Relaxed point defects in Sr5Bi3N (I4/mcm)

Each is one defect in a periodic cell, named by the atoms that it adds and removes. Nearby atoms may have rearranged, and its site needn't be the most stable one. Unless it was free, the lattice is the bulk crystal's, which may come from another functional.

One interstitial Sb atom (Bi18N6SbSr30, charge -1), loosely relaxed in r2SCAN+rVV10:
55
Lattice="4.2926 4.2926 8.1658 -8.5851 8.5851 0 -12.8777 -4.2926 8.1658" pbc="T T T"
Sr -8.581 8.586 0.077
Sr -4.238 4.312 0.37
Sr -1.269 2.889 2.538
Sr -5.58 1.27 2.551
Sr -7.297 5.577 2.577
Sr -11.59 7.21 2.656
Bi -4.27 4.288 3.911
N -0.03 4.192 4.04
N -8.56 4.255 4.048
N -4.312 0.008 4.054
Bi -8.557 8.547 4.064
Bi -12.835 4.317 4.234
Sr -5.467 7.239 5.442
Sr -5.626 -1.265 5.545
Sr -3.009 1.334 5.482
Sr -7.207 2.949 5.475
Sr 1.387 2.996 5.477
Sr -9.82 5.563 5.528
Sr -11.439 1.283 5.574
Sr -1.421 5.256 5.613
Sr -8.558 8.556 7.728
Sr -12.867 4.276 7.809
Bi -11.76 -1.156 8.046
Bi -7.301 5.422 8.021
Bi -13.942 1.038 8.088
Bi -5.381 1.135 8.114
Bi -18.231 3.217 8.142
Bi -9.529 3.268 8.11
Bi 1.101 5.284 8.145
Bi -16.073 5.413 8.111
Bi -11.747 7.537 8.077
Bi -3.24 7.493 8.136
Bi -1.064 3.066 8.209
Bi -5.445 9.694 8.195
Sr -8.575 0.023 8.318
Sr -4.225 4.263 8.437
Sr -9.517 5.819 10.613
Sr -11.64 1.219 10.689
Sr -18.483 5.594 10.69
Sr -14.132 7.213 10.665
Sr -7.249 3.011 10.755
Sr -5.619 7.272 10.771
Sr -11.505 9.76 10.793
Sr -15.617 3.186 10.88
Sb -12.328 4.434 10.96
Bi -8.614 0.085 12.092
Bi -4.244 4.246 12.127
N -17.163 4.413 12.208
N -8.456 4.421 12.19
N -12.883 8.488 12.212
Sr -9.987 3.14 13.491
Bi -13.42 4.039 13.54
Sr -5.564 1.261 13.649
Sr -11.677 7.034 13.628
Sr -16.099 5.825 13.764

One interstitial Sb atom (Bi18N6SbSr30, charge +1), relaxed in r2SCAN+rVV10:
55
Lattice="4.2926 4.2926 8.1658 -8.5851 8.5851 0 -12.8777 -4.2926 8.1658" pbc="T T T"
Sr -4.288 4.265 0.142
Sr -8.555 8.514 0.313
Sr -5.657 1.295 2.538
Sr -7.193 5.559 2.542
Sr -1.326 2.911 2.599
Sr -11.676 7.213 2.699
Bi -4.244 4.279 3.902
Bi -8.561 8.55 3.99
N -4.432 0.019 4.073
N -0.004 4.14 4.116
N -8.421 4.269 4.054
Bi -12.722 4.407 4.457
Sr -11.807 1.236 5.46
Sr -3.108 1.371 5.475
Sr -7.118 2.915 5.469
Sr 1.415 2.961 5.546
Sr -9.706 5.562 5.507
Sr -5.474 7.178 5.471
Sr -5.667 -1.272 5.611
Sr -1.346 5.391 5.602
Sr -8.551 8.641 7.435
Bi -11.814 -1.2 7.979
Bi -9.406 3.199 8.007
Sr -12.615 4.317 8.021
Bi -7.342 5.501 8.084
Bi -3.232 7.462 8.121
Bi -11.73 7.626 8.083
Sr -8.582 -0.062 8.174
Bi -13.924 1.096 8.182
Bi -5.434 1.117 8.2
Bi -1.083 3.097 8.194
Bi -18.177 3.225 8.172
Bi -15.921 5.349 8.18
Bi 1.113 5.272 8.22
Bi -5.449 9.648 8.216
Sr -4.29 4.258 8.422
Sr -9.502 6.533 10.445
Sr -11.539 0.915 10.686
Sr -18.398 5.578 10.747
Sr -15.748 3.027 10.844
Sr -7.552 3.053 10.772
Sr -13.998 7.097 10.807
Sr -5.529 7.32 10.822
Sr -11.525 9.915 10.804
Sb -11.024 4.027 11.078
N -9.183 4.567 12.041
Bi -8.522 0.016 12.136
Bi -4.472 4.251 12.196
N -12.7 8.456 12.22
N -17.121 4.328 12.25
Bi -13.207 4.224 13.032
Sr -5.502 1.157 13.642
Sr -11.448 7.134 13.735
Sr -10.076 2.78 13.834
Sr -16.017 5.72 13.81

One interstitial Sb atom (Bi18N6SbSr30, charge +3), loosely relaxed in r2SCAN+rVV10:
55
Lattice="4.2926 4.2926 8.1658 -8.5851 8.5851 0 -12.8777 -4.2926 8.1658" pbc="T T T"
Sr -4.323 4.27 0.377
Sr -8.589 8.5 0.431
Sr -5.746 1.21 2.619
Sr -11.71 7.153 2.648
Sr -1.455 2.829 2.683
Sr -7.285 5.567 2.651
Bi -8.561 8.566 4.046
N -4.408 -0.061 4.073
N -8.559 4.285 4.148
Bi -4.302 4.301 4.059
N -0.146 4.1 4.174
Bi -8.672 0.035 4.353
Bi -12.814 4.329 4.438
Sr -11.746 1.209 5.505
Sr -3.062 1.274 5.469
Sr -7.185 2.977 5.519
Sr -1.304 5.596 5.542
Sr -9.853 5.68 5.512
Sr -5.484 7.338 5.467
Sr 1.346 2.965 5.572
Sr -5.646 -1.307 5.656
Sr -8.56 8.675 7.624
Sr -4.235 4.332 7.786
Bi -11.822 -1.233 8.04
Bi -14.022 1.005 8.1
Bi -9.504 3.409 8.058
Bi -11.748 7.578 8.13
Sr -8.61 0.01 8.165
Bi -5.357 1.174 8.163
Bi -18.254 3.176 8.187
Bi -1.122 3.174 8.174
Sr -12.846 4.29 8.161
Bi 1.056 5.339 8.21
Bi -16.067 5.375 8.158
Bi -7.362 5.559 8.174
Bi -3.181 7.499 8.152
Bi -5.397 9.655 8.183
Sr -9.747 6.352 10.628
Sr -11.812 0.802 10.676
Sr -15.808 3.015 10.733
Sr -6.926 3.056 10.696
Sr -14.171 7.331 10.688
Sr -18.364 5.61 10.774
Sr -2.96 1.407 10.864
Sr -5.582 7.288 10.854
Sb -10.162 3.275 10.954
Bi -12.814 4.335 12.01
N -8.78 4.354 11.954
Bi -8.565 0.041 12.074
N -16.999 4.367 12.247
N -12.859 8.562 12.225
Sr -5.614 1.217 13.74
Sr -11.597 7.258 13.748
Sr -15.818 5.726 13.764
Sr -9.986 2.701 13.959

One interstitial Sb atom (Bi18N6SbSr30, charge +5), loosely relaxed in r2SCAN+rVV10:
55
Lattice="4.2926 4.2926 8.1658 -8.5851 8.5851 0 -12.8777 -4.2926 8.1658" pbc="T T T"
Sr -4.285 4.246 0.105
Sr -8.608 8.586 0.093
Sr -7.306 5.562 2.487
Sr -5.737 1.285 2.611
Sr -1.186 3.109 2.628
Sr -11.595 7.134 2.609
Bi -4.292 4.246 3.75
Bi -8.613 8.58 3.745
N -4.301 -0.012 3.94
N -8.562 4.309 4.043
N 0.043 4.321 4.352
Sr -5.586 -1.281 5.441
Sr -3.023 1.275 5.441
Sr -11.414 1.478 5.427
Sr -5.588 7.266 5.393
Sr -7.17 3.088 5.492
Sr -9.778 5.708 5.49
Sr 1.148 2.376 5.684
Sr -1.908 5.465 5.654
Sr -8.55 0.016 7.608
Sr -12.882 4.323 7.581
Bi -5.419 1.057 8.136
Bi -1.244 3.064 8.124
Bi -9.647 3.244 8.072
Bi -16.1 5.368 8.066
Bi -7.474 5.414 8.098
Bi -11.82 7.449 8.125
Bi -3.285 7.412 8.138
Bi -5.456 9.604 8.145
Bi -18.272 3.181 8.198
Bi -11.682 -1.038 8.26
Bi -13.917 1.19 8.251
Bi 0.923 5.187 8.279
Sr -4.399 4.227 8.55
Sr -8.655 8.489 8.573
Sr -11.396 1.521 10.404
Sr -14.354 7.09 10.565
Sr -15.814 3.027 10.701
Sr -7.291 2.983 10.717
Sr -9.92 5.592 10.726
Sr -18.412 5.654 10.716
Sr -5.603 7.281 10.791
Sr -11.788 9.685 10.873
N -8.441 4.448 12.141
Bi -4.313 4.196 12.215
N -17.032 4.41 12.223
N -13.186 8.265 12.248
Bi -8.684 8.576 12.214
Bi -8.864 0.115 12.597
Bi -12.778 3.999 12.596
Sb -11.614 1.246 13.514
Sr -5.695 1.199 13.745
Sr -11.68 7.163 13.74
Sr -9.474 3.377 13.871
Sr -15.839 5.615 13.887

One interstitial Sb atom (Bi18N6SbSr30, atomic moments summing to 0.6 μB), loosely relaxed in r2SCAN+rVV10:
55
Lattice="4.2926 4.2926 8.1658 -8.5851 8.5851 0 -12.8777 -4.2926 8.1658" pbc="T T T"
Sr -8.587 8.585 0.178
Sr -4.233 4.343 0.428
Sr -1.263 2.894 2.53
Sr -5.583 1.266 2.555
Sr -7.303 5.574 2.588
Sr -11.598 7.201 2.638
Bi -4.301 4.277 3.915
N -4.299 0.002 4.042
N -0.04 4.205 4.034
N -8.576 4.253 4.044
Bi -8.534 8.551 4.043
Bi -12.851 4.31 4.212
Sr -5.434 7.263 5.437
Sr -5.621 -1.271 5.521
Sr -11.451 1.292 5.542
Sr -3.001 1.326 5.473
Sr -7.218 2.947 5.465
Sr 1.397 3.019 5.469
Sr -9.84 5.564 5.513
Sr -1.504 5.166 5.603
Sr -8.547 8.562 7.722
Sr -12.868 4.279 7.774
Bi -7.342 5.405 8.013
Bi -11.758 -1.144 8.071
Bi -13.928 1.061 8.103
Bi -5.372 1.133 8.092
Bi -9.574 3.255 8.115
Bi 1.076 5.325 8.12
Bi -16.071 5.389 8.092
Bi -11.748 7.53 8.075
Bi -3.199 7.504 8.129
Sr -8.587 0.02 8.242
Bi -1.055 3.072 8.212
Bi -18.239 3.218 8.16
Bi -5.42 9.685 8.168
Sr -4.233 4.268 8.456
Sr -9.526 5.822 10.624
Sr -14.236 7.32 10.635
Sr -11.651 1.282 10.734
Sr -7.264 2.989 10.749
Sr -18.418 5.614 10.719
Sr -5.636 7.279 10.767
Sr -11.522 9.754 10.807
Sr -15.603 3.154 10.851
Sb -12.425 4.57 11.005
Bi -8.618 0.08 12.086
Bi -4.257 4.245 12.131
N -17.066 4.42 12.217
N -8.488 4.39 12.19
N -12.929 8.483 12.214
Sr -9.865 3.066 13.588
Bi -13.295 3.868 13.551
Sr -11.673 7.031 13.594
Sr -5.591 1.267 13.661
Sr -15.987 5.834 13.762

One interstitial Sb atom (Bi18N6SbSr30, charge +2, atomic moments summing to 0.6 μB), loosely relaxed in r2SCAN+rVV10:
55
Lattice="4.2926 4.2926 8.1658 -8.5851 8.5851 0 -12.8777 -4.2926 8.1658" pbc="T T T"
Sr -4.275 4.235 0.22
Sr -8.55 8.512 0.32
Sr -5.662 1.278 2.548
Sr -1.301 2.931 2.601
Sr -7.196 5.557 2.556
Sr -11.661 7.206 2.695
Bi -4.248 4.262 3.906
Bi -8.548 8.566 3.973
N -4.427 0 4.069
N 0.012 4.208 4.099
N -8.43 4.275 4.077
Bi -12.724 4.41 4.463
Sr -11.8 1.243 5.478
Sr -3.107 1.358 5.464
Sr -7.119 2.915 5.481
Sr 1.429 2.997 5.524
Sr -9.719 5.583 5.511
Sr -5.459 7.179 5.461
Sr -5.658 -1.272 5.616
Sr -1.388 5.343 5.633
Sr -8.534 8.648 7.399
Bi -11.805 -1.185 7.997
Bi -9.483 3.175 8.039
Sr -12.661 4.335 7.969
Sr -8.57 -0.084 8.121
Bi -18.175 3.173 8.149
Bi -7.372 5.447 8.086
Bi -3.217 7.462 8.117
Bi -11.714 7.625 8.08
Bi -13.925 1.105 8.182
Bi -5.42 1.111 8.205
Bi -1.08 3.079 8.204
Bi -15.946 5.314 8.163
Bi 1.111 5.26 8.225
Bi -5.44 9.64 8.21
Sr -4.286 4.251 8.437
Sr -9.441 6.588 10.415
Sr -11.527 0.997 10.678
Sr -18.39 5.573 10.733
Sr -15.758 3 10.835
Sr -7.544 3.047 10.777
Sr -14.026 7.136 10.756
Sr -5.513 7.325 10.826
Sr -11.533 9.904 10.813
Sb -11.082 4.206 11.115
Bi -8.533 0.035 12.125
N -9.219 4.566 12.052
Bi -4.477 4.248 12.22
N -17.099 4.332 12.241
N -12.713 8.428 12.214
Bi -13.187 4.13 13.066
Sr -5.508 1.132 13.642
Sr -11.425 7.111 13.702
Sr -16.02 5.734 13.8
Sr -10.046 2.777 13.869

One interstitial Sb atom (Bi18N6SbSr30, charge +4, atomic moments summing to 0.7 μB), loosely relaxed in r2SCAN+rVV10:
55
Lattice="4.2926 4.2926 8.1658 -8.5851 8.5851 0 -12.8777 -4.2926 8.1658" pbc="T T T"
Sr -0.042 0 0.038
Sr -4.292 4.243 0.043
Sr -7.295 5.578 2.481
Sr -5.727 1.277 2.611
Sr -1.184 3.1 2.628
Sr -11.604 7.155 2.614
Bi -4.288 4.24 3.739
Bi -8.63 8.579 3.748
N -4.309 -0.013 3.96
N -8.538 4.327 4.052
N 0.034 4.322 4.367
Sr -11.417 1.463 5.435
Sr -5.633 7.233 5.417
Sr -5.584 -1.289 5.455
Sr -3.027 1.268 5.457
Sr -7.167 3.08 5.497
Sr -9.787 5.704 5.493
Sr 1.17 2.389 5.665
Sr -1.9 5.473 5.656
Sr -12.881 4.331 7.627
Sr -8.551 0.005 7.653
Bi -5.413 1.061 8.138
Bi -1.252 3.047 8.127
Bi -9.651 3.235 8.079
Bi -16.098 5.367 8.088
Bi -7.475 5.402 8.106
Bi -3.285 7.407 8.15
Bi -11.813 7.457 8.128
Bi -11.694 -1.048 8.246
Bi -13.922 1.184 8.249
Bi -18.285 3.181 8.174
Bi -5.459 9.602 8.158
Bi 0.892 5.179 8.255
Sr -4.39 4.225 8.584
Sr -8.646 8.49 8.587
Sr -11.392 1.5 10.43
Sr -14.326 7.127 10.628
Sr -15.839 3.028 10.711
Sr -7.289 2.968 10.727
Sr -18.427 5.627 10.727
Sr -9.92 5.597 10.731
Sr -5.585 7.292 10.813
Sr -11.736 9.726 10.858
N -8.432 4.453 12.129
Bi -4.308 4.213 12.231
N -17.106 4.343 12.236
N -13.108 8.347 12.233
Bi -8.657 8.575 12.228
Bi -8.787 0.034 12.524
Bi -12.852 4.088 12.529
Sb -11.61 1.262 13.508
Sr -5.679 1.206 13.725
Sr -11.673 7.188 13.728
Sr -9.492 3.372 13.836
Sr -15.878 5.579 13.84
